Relaxed point defects in TbIrH3 (Cmcm)

Each is one defect in a periodic cell, named by the atoms that it adds and removes. Nearby atoms may have rearranged, and its site needn't be the most stable one. Unless it was free, the lattice is the bulk crystal's, which may come from another functional.

One Ir vacancy (H36Ir11Tb12), relaxed in r2SCAN:
59
Lattice="0 0 9.3135 -5.7729 -5.6771 -4.6567 5.7729 -5.6771 4.6567" pbc="T T T"
Tb -1.969 -7.088 -1.232
Ir -3.832 -4.753 -1.16
H -2.002 -4.706 -1.177
H -1.968 -2.091 -0.059
H -1.839 -9.173 0.004
H -2.037 -6.626 1.111
Tb -0.001 -9.99 1.23
Ir -3.772 -6.598 1.167
Tb -1.933 -4.229 1.186
H -0.001 -0.999 1.154
H -0.001 -7.906 2.159
H -1.916 -9.258 2.321
H 1.914 -9.258 2.321
H -0.001 -3.604 2.309
H -1.916 -2.141 2.312
H 1.915 -2.141 2.312
Tb -1.798 -7.121 3.395
Tb 1.797 -7.121 3.395
H -0.001 -10.431 3.516
Ir -3.863 -4.701 3.501
H -1.836 -4.726 3.501
H 1.835 -4.726 3.501
Ir 3.862 -4.701 3.501
Tb -0.001 -1.445 3.541
Ir -0.001 -4.703 3.558
H -1.925 -9.233 4.647
H 1.923 -9.233 4.647
H -0.001 -7.823 4.687
H -0.001 -3.444 4.729
H -1.93 -2.097 4.655
H 1.929 -2.097 4.655
Tb -0.001 -9.966 5.821
Ir -3.837 -6.63 5.802
H -1.949 -6.624 5.776
Ir -0.001 -6.606 5.823
H 1.948 -6.624 5.776
Ir 3.835 -6.63 5.802
Tb -1.941 -4.209 5.793
Tb 1.939 -4.209 5.793
H -0.001 -0.922 5.828
H -1.926 -9.217 6.969
H 1.924 -9.217 6.969
H -0.001 -7.789 7.004
H -0.001 -3.511 6.973
H -1.953 -2.099 6.997
H 1.952 -2.099 6.997
Tb 1.968 -7.088 8.082
Ir -0.001 -4.757 8.088
H 2.001 -4.706 8.136
Tb -0.001 -1.417 8.1
H -0.001 -10.384 8.157
Ir 3.83 -4.753 8.154
H -0.001 -6.005 9.198
H 1.837 -9.173 9.318
H -0.001 -3.602 9.295
H 1.967 -2.091 9.255
H 2.035 -6.626 10.425
Ir 3.77 -6.598 10.481
Tb 1.931 -4.229 10.5
